Relaxed structures from a DFT study of gaseous GeCp(OH); name: (cyclopentadienyl)(hydroxo)germanium

They can include metastable forms and fragments. An ion may have rearranged or come apart. Learned potentials proposed many of the starting structures.

The neutral form of GeCp(OH) (5 C, 1 Ge, 6 H and 1 O atoms, singlet), relaxed in ωB97X-D3(BJ):
13
pbc="F F F"
Ge -0.229 -1.441 0.515
C 0.557 0.342 -1.668
C -0.776 0.503 -1.247
C -0.785 0.679 0.168
C 0.587 0.621 0.613
C 1.397 0.411 -0.541
H 0.879 0.131 -2.688
H -1.663 0.469 -1.882
H -1.643 0.924 0.794
H 0.931 0.815 1.629
H 2.481 0.293 -0.536
O -0.791 -1.431 2.246
H -0.946 -2.317 2.597

The cation of GeCp(OH) (5 C, 1 Ge, 6 H and 1 O atoms, charge +1, doublet), relaxed in ωB97X-D3(BJ):
13
pbc="F F F"
Ge -1.212 1.52 0.211
C -0.588 -0.591 -0.375
C 0.272 -0.65 0.762
C 1.593 -0.202 0.369
C 1.592 0.008 -0.993
C 0.277 -0.295 -1.493
H -1.558 -1.091 -0.442
H -0.026 -0.967 1.765
H 2.439 -0.077 1.048
H 2.435 0.339 -1.602
H -0.022 -0.292 -2.544
O -2.319 0.851 1.391
H -2.885 1.447 1.903

The anion of GeCp(OH) (5 C, 1 Ge, 6 H and 1 O atoms, charge -1, doublet), relaxed in ωB97X-D3(BJ):
13
pbc="F F F"
Ge -1.109 -1.993 0.743
C -0.094 1.395 -0.113
C 1.184 0.75 0.06
C 1.108 -0.521 -0.489
C -0.242 -0.734 -0.96
C -0.942 0.516 -0.769
H -0.358 2.394 0.247
H 2.05 1.178 0.572
H 1.9 -1.274 -0.496
H -0.509 -1.469 -1.725
H -1.989 0.693 -1.026
O -0.725 -0.865 2.142
H -0.274 -0.07 1.813
